Relaxed structures from a DFT study of one Ru atom on free-standing pristine monolayer 1H-MoTe2

They can include metastable forms and reference structures, such as a clean host or a free molecule. Learned potentials proposed many of the starting structures, and made any amorphous part.

A slab (Mo21RuTe42), relaxed in r2SCAN+rVV10:
64
Lattice="15.928 3.0653 0 -10.6187 12.2614 0 0 0 18" pbc="T T F"
Te 5.296 1.032 6.607
Te -3.538 4.084 6.606
Te 3.533 4.087 6.607
Te 7.07 4.091 6.59
Te 10.629 4.094 6.607
Te -5.311 7.145 6.59
Te -1.775 7.137 6.608
Te 1.767 7.139 6.607
Te 5.308 7.145 6.593
Te 8.854 7.158 6.594
Te -7.092 10.226 6.608
Te -3.55 10.228 6.59
Te -0.006 10.206 6.59
Te 3.544 10.223 6.59
Te 7.07 10.221 6.593
Te -1.759 13.287 6.59
Te 1.783 13.289 6.607
Te 5.309 13.288 6.606
Te 1.723 1.048 6.721
Te -0.002 4.035 6.721
Te 14.202 4.113 6.721
Mo 7.094 2.047 8.384
Mo 10.623 2.043 8.399
Mo 3.567 2.086 8.43
Mo -1.822 5.113 8.43
Mo 1.817 5.116 8.43
Mo 5.3 5.103 8.401
Mo 8.834 5.112 8.385
Mo 12.356 5.148 8.43
Mo -3.552 8.188 8.384
Mo -0.005 8.17 8.399
Mo 3.547 8.184 8.385
Mo 7.077 8.175 8.385
Mo 10.626 8.171 8.401
Mo -8.87 11.194 8.43
Mo -5.313 11.246 8.399
Mo -1.771 11.24 8.383
Mo 1.762 11.224 8.384
Mo 5.306 11.25 8.401
Mo 8.851 11.226 8.385
Mo 3.559 14.259 8.431
Mo -0.001 2.044 8.574
Te 3.556 4.1 10.24
Te 7.078 4.087 10.187
Te 10.572 4.088 10.197
Te -5.311 7.153 10.187
Te -1.799 7.19 10.195
Te 1.79 7.191 10.196
Te 5.313 7.158 10.184
Te 8.84 7.155 10.183
Te 12.366 7.162 10.24
Te -7.059 10.179 10.196
Te -3.54 10.226 10.186
Te -0.009 10.215 10.186
Te 3.537 10.218 10.187
Te 7.079 10.211 10.183
Te 1.749 13.241 10.195
Te -5.265 13.289 10.195
Te -1.765 13.279 10.186
Te 5.31 13.261 10.24
Te 1.953 0.916 10.328
Te 13.973 3.98 10.327
Te -0.002 4.3 10.328
Ru -0.002 2.044 11.41

A slab (Mo21RuTe42), relaxed in r2SCAN+rVV10:
64
Lattice="15.928 3.0653 0 -10.6187 12.2614 0 0 0 18" pbc="T T F"
Te 5.303 1.054 6.609
Te -3.541 4.112 6.592
Te -0.005 4.104 6.609
Te 3.537 4.106 6.609
Te 7.078 4.111 6.596
Te 10.624 4.124 6.595
Te 14.159 4.116 6.609
Te -5.322 7.193 6.609
Te -1.781 7.194 6.591
Te 1.764 7.171 6.592
Te 5.314 7.189 6.592
Te 8.84 7.188 6.595
Te -3.553 10.261 6.609
Te 0.011 10.253 6.592
Te 3.553 10.255 6.608
Te 7.079 10.254 6.608
Te -1.778 13.319 6.592
Te 1.781 13.322 6.609
Te 1.768 1.003 6.724
Te -7.126 10.277 6.723
Te 5.353 13.342 6.723
Mo -0.053 2.081 8.433
Mo 3.587 2.084 8.433
Mo 7.07 2.07 8.403
Mo 10.604 2.079 8.387
Mo 1.764 5.136 8.401
Mo 8.847 5.141 8.386
Mo 12.395 5.138 8.403
Mo -1.782 5.155 8.386
Mo 5.317 5.151 8.387
Mo -3.543 8.212 8.4
Mo -0.002 8.206 8.385
Mo 3.532 8.191 8.386
Mo 7.076 8.216 8.402
Mo 10.621 8.194 8.387
Mo 5.328 11.225 8.432
Mo 8.829 11.226 8.431
Mo -5.281 11.313 8.433
Mo -1.755 11.275 8.386
Mo 1.774 11.271 8.4
Mo 3.507 14.376 8.432
Mo -8.85 11.272 8.577
Te 5.327 1.067 10.242
Te -3.542 4.12 10.188
Te 7.083 4.125 10.185
Te 10.61 4.121 10.185
Te 14.135 4.129 10.242
Te -0.03 4.157 10.198
Te 3.56 4.159 10.199
Te -5.289 7.146 10.198
Te -1.771 7.193 10.188
Te 1.76 7.181 10.187
Te 5.307 7.185 10.188
Te 8.849 7.178 10.185
Te 0.005 10.245 10.188
Te 3.519 10.207 10.197
Te 7.079 10.227 10.241
Te -3.495 10.255 10.197
Te -1.771 13.315 10.189
Te 1.723 13.315 10.198
Te 1.768 1.269 10.329
Te -6.895 10.143 10.328
Te 5.122 13.207 10.328
Ru -8.851 11.271 11.409

A slab (Mo21RuTe42), relaxed in r2SCAN+rVV10:
64
Lattice="15.928 3.0653 0 -10.6187 12.2614 0 0 0 18" pbc="T T F"
Te 3.532 4.28 7.074
Te -3.375 10.114 7.075
Te 5.149 13.195 7.075
Te 0.011 4.09 7.193
Te 7.05 4.111 7.205
Te 10.578 4.076 7.211
Te 14.125 4.058 7.2
Te -5.282 7.137 7.204
Te -1.75 7.111 7.201
Te 12.395 7.123 7.21
Te 1.748 7.181 7.197
Te 5.316 7.195 7.201
Te 8.848 7.171 7.21
Te 0.028 10.213 7.198
Te 3.519 10.195 7.199
Te 7.057 10.229 7.191
Te -1.792 13.256 7.195
Te 1.72 13.277 7.203
Te 1.744 1.044 7.281
Te 5.299 1.025 7.267
Te -7.055 10.187 7.28
Mo -0.088 2.076 9
Mo 7.12 2.076 9
Mo 3.498 2.507 9
Mo -1.747 5.083 9
Mo 1.783 5.148 9
Mo 8.814 5.129 9
Mo 12.363 5.071 9.001
Mo 5.266 5.16 9
Mo -3.488 8.166 9
Mo -0.01 8.18 9.001
Mo 3.525 8.17 9.001
Mo 7.071 8.21 9.001
Mo 10.642 8.169 9
Mo -9.244 11.01 9.001
Mo -4.921 10.984 9
Mo 8.846 11.15 9
Mo -1.754 11.19 9
Mo 1.774 11.237 9.001
Mo 5.264 11.24 9.001
Ru -7.096 12.252 8.999
Mo -0.047 14.279 9.001
Mo 3.505 14.259 9.001
Te 1.744 1.044 10.718
Te 5.298 1.024 10.731
Te -7.056 10.187 10.719
Te 0.011 4.09 10.808
Te 7.049 4.11 10.795
Te 10.577 4.076 10.79
Te 14.125 4.058 10.802
Te -5.282 7.137 10.797
Te -1.75 7.111 10.8
Te 12.395 7.123 10.791
Te 1.748 7.181 10.804
Te 5.316 7.194 10.801
Te 8.848 7.171 10.791
Te 0.028 10.213 10.803
Te 3.519 10.194 10.803
Te 7.057 10.229 10.811
Te -1.793 13.256 10.805
Te 1.72 13.277 10.799
Te 3.532 4.279 10.926
Te -3.376 10.114 10.925
Te 5.149 13.195 10.926

A slab (Mo21RuTe42), relaxed in r2SCAN+rVV10:
64
Lattice="15.928 3.0653 0 -10.6187 12.2614 0 0 0 18" pbc="T T F"
Te 3.533 4.273 7.094
Te -5.144 7.071 7.1
Te -3.363 10.131 7.1
Te 3.431 10.207 7.093
Te -3.521 4.07 7.227
Te 0.012 4.13 7.183
Te 7.016 4.118 7.228
Te 10.553 4.092 7.214
Te 14.09 4.115 7.163
Te -1.707 7.145 7.19
Te 1.773 7.2 7.22
Te 8.839 7.201 7.2
Te 5.325 7.256 7.204
Te -6.845 10.136 7.155
Te 0.011 10.243 7.187
Te -1.844 13.28 7.195
Te 1.7 13.3 7.221
Te 5.203 13.337 7.215
Te 1.709 1.083 7.345
Te 7.083 10.39 7.305
Te -5.432 13.257 7.308
Mo 10.523 2.033 9
Mo -0.175 2.138 9
Mo 7.033 2.05 9
Mo 3.49 2.438 9
Mo -1.727 5.144 9
Mo 1.795 5.147 9
Mo 12.355 5.084 9
Mo 5.233 5.214 9
Mo 8.806 5.164 9
Mo -6.693 8.07 9
Mo -3.469 8.151 9
Mo 0.001 8.223 9
Mo 7.096 8.243 9
Mo 10.633 8.194 9
Mo 3.545 8.263 9
Mo -4.955 11.031 9
Mo -1.759 11.209 9
Mo 1.76 11.217 9
Mo 4.959 11.221 9
Ru -7.372 12.026 9
Mo 7.138 12.706 9
Mo 3.427 14.406 9
Te 1.71 1.084 10.655
Te 7.083 10.39 10.696
Te -5.433 13.257 10.692
Te -3.521 4.07 10.773
Te 0.012 4.131 10.817
Te 7.016 4.119 10.772
Te 10.553 4.093 10.786
Te 14.09 4.115 10.837
Te -1.707 7.145 10.81
Te 1.773 7.2 10.78
Te 8.839 7.201 10.799
Te 5.325 7.256 10.796
Te -6.845 10.135 10.845
Te 0.011 10.243 10.813
Te -1.844 13.28 10.805
Te 1.7 13.3 10.779
Te 5.203 13.337 10.785
Te 3.533 4.273 10.906
Te -5.144 7.071 10.9
Te -3.363 10.131 10.9
Te 3.431 10.206 10.907

A slab (Mo21RuTe42), relaxed in r2SCAN+rVV10:
64
Lattice="15.928 3.0653 0 -10.6187 12.2614 0 0 0 18" pbc="T T F"
Te -0.001 4.287 7.072
Te -6.912 10.121 7.077
Te 1.615 13.199 7.073
Te -3.522 4.096 7.192
Te 3.518 4.115 7.205
Te 7.046 4.08 7.21
Te 10.592 4.062 7.198
Te -5.283 7.116 7.201
Te 8.863 7.127 7.209
Te -1.785 7.187 7.196
Te 1.785 7.198 7.199
Te 5.317 7.175 7.208
Te -3.507 10.218 7.199
Te -0.015 10.198 7.197
Te 3.524 10.233 7.19
Te 7.114 10.208 7.204
Te -5.324 13.261 7.196
Te -1.813 13.28 7.201
Te 1.764 1.034 7.268
Te 14.14 4.114 7.279
Te 5.336 13.256 7.279
Mo 7.04 2.022 9
Mo 3.589 2.081 9.001
Mo -0.035 2.511 8.995
Mo 5.282 5.134 9
Mo 8.831 5.076 9
Mo 12.308 5.145 8.998
Mo -1.748 5.155 8.999
Mo 1.734 5.163 8.999
Mo -7.02 8.171 9.001
Mo -3.542 8.183 9.001
Mo -0.008 8.174 8.999
Mo 3.54 8.213 8.999
Mo 7.11 8.172 9
Mo 10.648 8.153 9
Mo -8.458 10.985 9.005
Mo -5.289 11.195 9.002
Mo -1.759 11.241 9
Mo 1.729 11.243 8.998
Mo 5.314 11.155 9
Mo 3.154 14.075 8.998
Mo -0.027 14.263 8.999
Ru 5.301 15.32 9
Te 1.766 1.03 10.732
Te 14.141 4.111 10.718
Te 5.338 13.254 10.72
Te -3.52 4.094 10.806
Te 3.518 4.115 10.795
Te 7.046 4.081 10.789
Te 10.593 4.062 10.799
Te -5.282 7.115 10.8
Te 8.863 7.127 10.791
Te -1.784 7.185 10.803
Te 1.785 7.198 10.799
Te 5.316 7.175 10.791
Te -3.505 10.218 10.803
Te -0.014 10.198 10.802
Te 3.524 10.232 10.808
Te 7.113 10.206 10.797
Te -5.323 13.261 10.805
Te -1.811 13.281 10.798
Te -0.001 4.283 10.923
Te -6.908 10.119 10.928
Te 1.616 13.199 10.923
